Relaxed structures: Pnma SrHfO3(010) on P-4m2 InGaAs2(001) [zincblende (100)]

1 cell of SrHfO3(010) on 2 of InGaAs2(001), with [100] along [110]; the film is strained by +1.3% and +1.0% in the plane and −0.5% along its normal. The learned potential PET-MAD placed the film on the substrate, for up to three pairs of terminations. DFT then relaxed up to 6 Å on each side of the interface, with the rest of the substrate held and the rest of the film rigid, and the same atoms of each slab alone.

The interface (16 As, 8 Ga, 10 Hf, 8 In, 30 O and 10 Sr atoms), relaxed in r2SCAN+rVV10:
82
Lattice="4.1287 4.1287 0 -4.1287 4.1287 0 0 0 56" pbc="T T F"
Ga -2.064 6.188 6.93
As -2.066 3.893 6.963
As 2.061 4.356 6.961
In -0.003 8.253 8.65
In -0.003 4.122 8.653
As -0.003 2.058 10.27
As 0.005 6.189 10.271
Ga -2.064 2.064 11.624
Ga 2.064 2.064 11.624
As -2.064 4.129 12.987
As 2.064 4.129 12.987
In 0 0 14.588
In 0 4.129 14.588
As 0 2.064 16.19
As 0 6.193 16.19
Ga -2.064 2.064 17.553
Ga 2.064 2.064 17.553
As -2.064 4.129 18.916
As 2.064 4.129 18.916
In 0 0 20.517
In 0 4.129 20.517
As 0 2.064 22.119
As 0 6.193 22.119
Ga -2.064 2.064 23.482
Ga 2.064 2.064 23.482
As -2.059 4.121 24.836
As 2.06 4.137 24.836
In 0 0 26.428
In 0 4.129 26.446
As 0.231 2.056 28.053
As -0.232 6.202 28.053
Ga -2.064 2.067 28.66
O -2.063 2.079 30.532
Hf 0.071 2.094 30.972
O 0.014 4.139 31.006
Hf -0.066 6.192 30.972
O 0.003 0.01 31.165
O 2.066 2.073 31.353
O -0.437 2.175 32.905
Sr -2.087 4.108 32.868
Sr 2.108 4.199 32.85
O 0.408 6.086 32.91
O 2.054 2.294 34.61
O -3.907 4.142 34.705
Hf -0.022 2.047 34.938
Hf -0.025 6.209 34.937
O -0.224 4.14 35.145
O 2.053 5.993 35.271
O 0.328 1.837 36.95
Sr -2.159 4.027 36.95
O -0.229 6.562 36.95
Sr 1.938 4.062 36.951
O -0.243 4.144 38.678
O 2.05 5.971 38.692
Hf -0.012 2.08 38.975
Hf -0.013 6.209 38.975
O 2.053 2.319 39.258
O -3.909 4.145 39.271
O -0.354 2.321 41.001
Sr 2.164 4.226 41.001
Sr -1.997 4.259 41.001
O 0.203 5.855 41.001
O 2.054 2.318 42.743
O -3.905 4.144 42.731
Hf -0.012 2.08 43.026
Hf -0.013 6.208 43.026
O -0.244 4.144 43.324
O 2.051 5.97 43.308
O 0.339 1.855 45.043
Sr -2.169 4.028 45.026
Sr 1.937 4.054 45.024
O -0.227 6.569 45.043
O -0.333 4.143 46.811
O 2.05 5.886 46.813
Hf 0.019 2.089 47.112
Hf -0.005 6.242 47.112
O 2.055 2.419 47.354
O -3.802 4.148 47.359
Sr -1.817 4.216 48.925
Sr 2.125 4.403 48.923
O -0.416 2.233 49.087
O 0.14 5.808 49.088

The strained slab of Pnma SrHfO3(010) alone (10 Hf, 30 O and 10 Sr atoms), relaxed in r2SCAN+rVV10:
50
Lattice="4.1287 4.1287 0 -4.1287 4.1287 0 0 0 32" pbc="T T F"
O -2.074 2.079 6.846
O -0.017 4.149 6.813
Hf -0.044 2.128 7.069
Hf 0.03 6.174 7.069
O -0.001 0.02 7.246
O 2.054 2.094 7.242
Sr 2.103 4.141 8.857
Sr -2.08 4.196 8.853
O -0.282 2.346 8.989
O 0.225 5.913 8.989
O 2.054 2.311 10.733
O -3.914 4.147 10.713
Hf -0.017 2.063 11.032
Hf -0.031 6.205 11.032
O -0.22 4.147 11.325
O 2.053 6.002 11.306
O 0.329 1.843 13.035
Sr -2.158 4.033 13.036
Sr 1.939 4.068 13.037
O -0.229 6.568 13.036
O -0.242 4.151 14.764
O 2.051 5.978 14.778
Hf -0.011 2.086 15.061
Hf -0.012 6.215 15.061
O 2.054 2.325 15.343
O -3.908 4.151 15.357
O -0.353 2.328 17.087
Sr 2.165 4.232 17.087
Sr -1.996 4.265 17.086
O 0.204 5.861 17.086
O 2.055 2.325 18.828
O -3.904 4.15 18.817
Hf -0.011 2.086 19.112
Hf -0.012 6.215 19.112
O -0.243 4.15 19.41
O 2.052 5.977 19.394
O 0.34 1.861 21.129
Sr -2.168 4.035 21.112
Sr 1.937 4.06 21.11
O -0.226 6.575 21.129
O -0.332 4.149 22.897
O 2.051 5.893 22.899
Hf 0.02 2.095 23.198
Hf -0.004 6.248 23.198
O 2.056 2.425 23.44
O -3.801 4.155 23.445
Sr -1.816 4.222 25.011
Sr 2.126 4.409 25.009
O -0.415 2.24 25.173
O 0.141 5.814 25.174

The interface (16 As, 8 Ga, 10 Hf, 8 In, 30 O and 10 Sr atoms), relaxed in r2SCAN+rVV10:
82
Lattice="4.1287 4.1287 0 -4.1287 4.1287 0 0 0 56" pbc="T T F"
Ga -2.064 6.188 6.939
As -2.066 3.893 6.972
As 2.061 4.356 6.97
In -0.003 4.122 8.662
In -0.003 8.253 8.659
As -0.003 2.058 10.28
As 0.005 6.189 10.28
Ga -2.064 2.064 11.633
Ga 2.064 2.064 11.633
As -2.064 4.129 12.996
As 2.064 4.129 12.996
In 0 0 14.598
In 0 4.129 14.598
As 0 2.064 16.199
As 0 6.193 16.199
Ga -2.064 2.064 17.562
Ga 2.064 2.064 17.562
As -2.064 4.129 18.925
As 2.064 4.129 18.925
In 0 0 20.527
In 0 4.129 20.527
As 0 2.064 22.128
As 0 6.193 22.128
Ga -2.064 2.064 23.491
Ga 2.064 2.064 23.491
As -2.05 4.128 24.834
As 2.058 4.132 24.855
In 0.02 8.225 26.418
In -0.012 4.102 26.459
As 0.182 2.025 28.126
As -0.244 6.2 28.083
Ga 2.028 6.087 28.764
O 1.902 5.926 30.643
Sr 0.129 3.846 30.827
O -1.853 5.163 30.834
Sr 0.22 8.009 30.804
O 2.411 3.67 32.411
O 0.066 1.899 32.491
Hf -1.982 5.736 32.706
Hf 2.152 5.74 32.766
O 0.092 5.448 32.986
O -2.275 3.628 33.097
O 1.931 1.946 34.786
Sr -0.033 3.566 34.78
O 2.478 5.45 34.764
Sr -0.012 7.65 34.798
O -2.216 3.639 36.499
O 0.077 5.466 36.513
Hf -1.986 5.704 36.796
Hf 2.144 5.704 36.796
O 0.08 1.814 37.078
O 2.376 3.64 37.091
Sr 0.191 3.721 38.822
O -1.769 5.35 38.821
O 1.802 5.945 38.821
Sr 0.159 7.883 38.821
O 0.081 1.814 40.563
O 2.38 3.639 40.552
Hf -1.985 5.704 40.847
Hf 2.144 5.704 40.847
O -2.217 3.639 41.144
O 0.078 5.465 41.129
O 1.926 1.928 42.872
Sr -0.035 3.557 42.873
O 2.484 5.46 42.872
Sr -0.003 7.65 42.873
O -2.216 3.639 44.601
O 0.077 5.466 44.615
Hf -2.012 5.697 44.88
Hf 2.135 5.679 44.879
O 0.078 1.834 45.17
O 2.399 3.639 45.186
O -1.765 5.409 46.918
O 1.871 5.942 46.918
Sr 0.121 3.639 47.06
Sr 0.075 7.811 47.064
O 0.073 1.583 48.679
O 2.154 3.632 48.677
Hf -1.948 5.666 48.844
Hf 2.108 5.745 48.844
O -2.006 3.633 49.077
O 0.074 5.682 49.053

The strained slab of Pnma SrHfO3(010) alone (10 Hf, 30 O and 10 Sr atoms), relaxed in r2SCAN+rVV10:
50
Lattice="4.1287 4.1287 0 -4.1287 4.1287 0 0 0 32" pbc="T T F"
O -1.832 5.325 6.83
O 1.749 5.874 6.83
Sr 0.151 3.912 7.001
Sr 0.337 7.856 6.999
O 0.084 1.937 8.57
O 2.491 3.66 8.564
Hf 2.175 5.729 8.807
Hf -1.976 5.752 8.807
O -2.308 3.653 9.103
O 0.077 5.398 9.102
O 1.922 1.941 10.868
Sr -0.041 3.563 10.898
O 2.486 5.49 10.869
Sr -0.014 7.664 10.896
O -2.219 3.653 12.594
O 0.075 5.48 12.607
Hf -1.988 5.717 12.891
Hf 2.141 5.718 12.89
O 0.078 1.827 13.173
O 2.373 3.654 13.186
Sr 0.188 3.735 14.916
O -1.772 5.364 14.916
O 1.8 5.959 14.916
Sr 0.157 7.896 14.916
O 2.377 3.653 16.646
O 0.078 1.827 16.658
Hf -1.988 5.717 16.942
Hf 2.141 5.718 16.942
O -2.219 3.653 17.239
O 0.075 5.479 17.224
O 1.924 1.942 18.967
Sr -0.037 3.571 18.968
O 2.481 5.474 18.967
Sr -0.006 7.664 18.967
O -2.219 3.653 20.696
O 0.075 5.48 20.709
Hf -2.014 5.711 20.975
Hf 2.132 5.693 20.974
O 0.075 1.848 21.265
O 2.397 3.652 21.281
O -1.767 5.423 23.013
O 1.868 5.956 23.012
Sr 0.118 3.652 23.155
Sr 0.072 7.824 23.159
O 0.07 1.597 24.774
O 2.151 3.646 24.772
Hf -1.951 5.68 24.938
Hf 2.105 5.758 24.939
O 0.072 5.695 25.148
O -2.009 3.647 25.171

The interface (16 As, 8 Ga, 10 Hf, 8 In, 30 O and 10 Sr atoms), relaxed in r2SCAN+rVV10:
82
Lattice="4.1287 4.1287 0 -4.1287 4.1287 0 0 0 56" pbc="T T F"
In 0 0.005 6.985
As 0.001 2.473 7.235
As 0.002 5.793 7.237
Ga -2.065 2.064 8.686
Ga 2.063 2.063 8.686
As -2.076 4.127 10.084
As 2.077 4.128 10.082
In 0 0 11.68
In 0 4.129 11.68
As 0 2.064 13.282
As 0 6.193 13.282
Ga -2.064 2.064 14.645
Ga 2.064 2.064 14.645
As -2.064 4.129 16.008
As 2.064 4.129 16.008
In 0 0 17.609
In 0 4.129 17.609
As 0 2.064 19.211
As 0 6.193 19.211
Ga -2.064 2.064 20.574
Ga 2.064 2.064 20.574
As -2.064 4.129 21.937
As 2.064 4.129 21.937
In 0 0 23.538
In 0 4.129 23.538
As -0.004 2.086 25.131
As 0.003 6.172 25.13
Ga -2.065 2.065 26.519
Ga 2.065 2.065 26.503
As -2.455 4.141 27.917
As 2.454 4.12 27.917
In 0 4.128 28.47
O 0.002 4.161 30.591
O -2.049 2.089 30.889
Hf -2.123 4.139 30.926
Hf 2.129 4.176 30.925
O 2.066 2.089 31.096
O 0.002 0.023 31.299
Sr 0.048 2.154 32.794
Sr -0.021 6.184 32.806
O -1.7 4.006 32.866
O 1.669 4.278 32.862
O -0.009 0.264 34.583
O -1.83 6.222 34.65
Hf 2.048 4.129 34.897
Hf -2.092 4.158 34.896
O 1.832 6.221 35.119
O -0.009 3.937 35.212
Sr -0.125 2.012 36.909
O 2.394 3.916 36.908
O -2.292 4.512 36.908
Sr -0.093 6.106 36.908
O 1.823 6.224 38.637
O -0.013 3.922 38.65
Hf -2.076 4.159 38.934
Hf 2.054 4.159 38.933
O -0.01 0.269 39.216
O -1.843 6.224 39.229
Sr 0.101 2.177 40.959
O -1.859 3.805 40.959
O 1.712 4.401 40.959
Sr 0.069 6.338 40.959
O -0.009 0.269 42.701
O -1.839 6.223 42.689
Hf -2.075 4.159 42.985
Hf 2.054 4.159 42.985
O -0.012 3.921 43.267
O 1.822 6.223 43.282
Sr -0.126 2.004 44.983
O 2.405 3.934 45.001
O -2.29 4.519 45.001
Sr -0.103 6.107 44.984
O -0.013 3.837 46.772
O 1.733 6.222 46.77
Hf -2.068 4.192 47.07
Hf 2.085 4.168 47.07
O -0.007 0.369 47.312
O -1.736 6.228 47.318
Sr 0.062 2.353 48.881
Sr 0.249 6.295 48.883
O -1.923 3.758 49.046
O 1.65 4.313 49.046
